Relaxed crystal structures

CsGdTe4 (P4/nbm), relaxed in r2SCAN:
{"group": "P4/nbm", "origin": 2, "cell": {"a": 6.924, "c": 9.562}, "sites": [["Cs", "2a", 0.25, 0.25, 0], ["Gd", "2b", 0.25, 0.25, 0.5], ["Te", "8m", 0.1068, 0.8932, 0.3069]]}

GdBe4B (P6/mmm), relaxed in r2SCAN:
{"group": "P6/mmm", "cell": {"a": 4.777, "c": 6.754}, "sites": [["Gd", "1a", 0, 0, 0], ["Gd", "1b", 0, 0, 0.5], ["Be", "2c", "1/3", "2/3", 0], ["Be", "6i", 0.5, 0, 0.2796], ["B", "2d", "1/3", "2/3", 0.5]]}

YFeB4 (Cmmm), no spin, relaxed in r2SCAN:
{"group": "Cmmm", "cell": {"a": 7.228, "b": 9.269, "c": 3.371}, "sites": [["Y", "4i", 0, 0.3009, 0], ["Fe", "4g", 0.1763, 0, 0], ["B", "4h", 0.1302, 0.5, 0.5], ["B", "8q", 0.2208, 0.1552, 0.5], ["B", "4j", 0, 0.0897, 0.5]]}
